Relaxed point defects in Tl7Ru8O28 (R-3m)

Each is one defect in a periodic cell, named by the atoms that it adds and removes. Nearby atoms may have rearranged, and its site needn't be the most stable one. Unless it was free, the lattice is the bulk crystal's, which may come from another functional.

One O vacancy (O83Ru24Tl21), relaxed in r2SCAN:
128
Lattice="3.6345 -2.0744 -11.7462 -0.008 12.4933 -0.0108 7.2091 -4.1792 11.7332" pbc="T T T"
O 3.632 0.466 -11.366
O 3.646 4.585 -9.847
Tl 5.317 -3.045 -8.984
Tl 3.626 -0.155 -9.001
Ru 3.632 6.263 -8.804
O 3.611 2.176 -8.167
O 5.063 5.426 -7.788
O 5.852 -0.77 -7.73
O 3.637 7.773 -7.677
O 5.781 3.323 -6.338
O 2.169 9.583 -6.277
O 5.043 -2.898 -6.226
O 3.624 -0.467 -6.2
Ru 1.816 -1.03 -5.851
Ru 5.44 -1.036 -5.861
Tl 3.628 2.083 -5.899
Ru 1.816 5.208 -5.88
Ru 5.429 5.204 -5.884
Ru 3.623 8.332 -5.861
O 7.241 -1.647 -5.461
O 3.62 4.607 -5.517
O 5.81 0.83 -5.436
O 2.18 7.073 -5.423
O 5.092 7.089 -5.404
O 7.219 2.536 -4.008
O 5.796 4.946 -4.006
O 1.469 4.975 -3.961
O 3.599 8.761 -3.978
O 2.149 11.219 -3.961
O 5.085 -1.245 -3.932
O 7.254 -4.152 -3.599
O 3.631 2.117 -3.6
Ru 3.62 -2.076 -2.954
Ru 7.228 4.161 -2.978
Tl 1.818 1.037 -2.861
Tl 9.055 1.046 -2.854
Tl 5.427 7.287 -2.857
Tl 7.235 -2.064 -2.805
Tl 5.428 1.022 -2.827
Tl 3.591 4.175 -2.791
Tl 1.821 7.288 -2.835
Tl 9.035 7.276 -2.842
O 7.26 0.025 -2.373
O 3.636 6.252 -2.368
O 7.19 5.853 -1.964
O 9.402 -2.902 -1.928
O 3.607 -0.381 -1.948
O 1.435 3.305 -1.929
O 5.818 3.325 -1.915
O 8.643 3.283 -1.944
O 2.201 9.538 -1.925
O 5.029 9.565 -1.928
O 7.224 -2.552 -0.494
O 4.985 1.298 -0.468
O 9.488 1.29 -0.468
O 3.618 3.69 -0.493
O 1.367 7.539 -0.48
O 5.852 7.55 -0.459
O 8.58 -4.945 -0.43
O 2.264 1.304 -0.379
Ru 5.43 -3.118 -0.018
Ru 9.038 -3.121 -0.017
Ru 3.618 0.003 -0.002
Ru 1.805 3.125 -0.002
Ru 5.416 3.123 -0.022
Ru 9.032 3.118 -0.03
Ru 0.007 6.254 -0.019
Ru 7.216 6.251 -0.027
Ru 1.806 9.367 -0.022
O 8.562 4.931 0.266
O 2.258 11.185 0.308
O 4.96 -1.309 0.362
O 9.486 -1.311 0.402
O 1.341 4.929 0.359
O 5.869 4.944 0.396
O 7.236 2.549 0.453
O 3.604 8.799 0.458
O 9.46 2.878 1.836
O 1.366 9.128 1.843
O 5.806 -3.332 1.884
O 8.599 -3.348 1.857
O 3.668 0.427 1.903
O 2.238 2.931 1.878
O 5.035 2.91 1.87
O 7.202 6.68 1.885
O 7.191 -0.03 2.339
O 3.584 6.204 2.336
Tl 9.041 -1 2.789
Tl 7.208 2.063 2.775
Tl 5.42 5.204 2.808
Tl 9.16 5.272 2.751
Tl 3.655 8.296 2.766
Ru 7.228 -4.154 2.943
Tl 5.406 -1.051 2.871
Ru 3.616 2.095 2.946
Tl 1.781 5.225 2.871
O 7.134 4.085 3.582
O 3.676 10.322 3.571
O 9.367 1.234 3.915
O 5.739 7.499 3.926
O 7.208 -2.524 3.975
O 5.05 1.293 3.975
O 3.647 3.719 3.982
O 8.551 -4.905 4.071
O 5.753 -0.845 5.412
O 8.639 -0.83 5.464
O 7.223 1.634 5.483
O 5.038 5.419 5.46
O 3.599 7.876 5.49
Tl 7.228 4.154 5.834
Tl 3.586 10.407 5.836
Ru 7.213 -2.089 5.864
Ru 5.415 1.04 5.866
Ru 3.612 4.159 5.866
Ru 5.405 7.283 5.856
O 5.786 -3.347 6.272
O 5.078 2.924 6.326
O 7.206 6.677 6.296
O 8.686 -3.32 6.352
O 7.178 -1.648 7.744
O 5.795 0.793 7.744
O 5.052 7.071 7.783
O 7.215 4.18 8.123
Ru 7.214 -0.019 8.77
Tl 7.201 6.263 8.908
O 7.222 -4.143 9.415
O 7.205 1.666 9.787
O 7.205 5.763 11.231
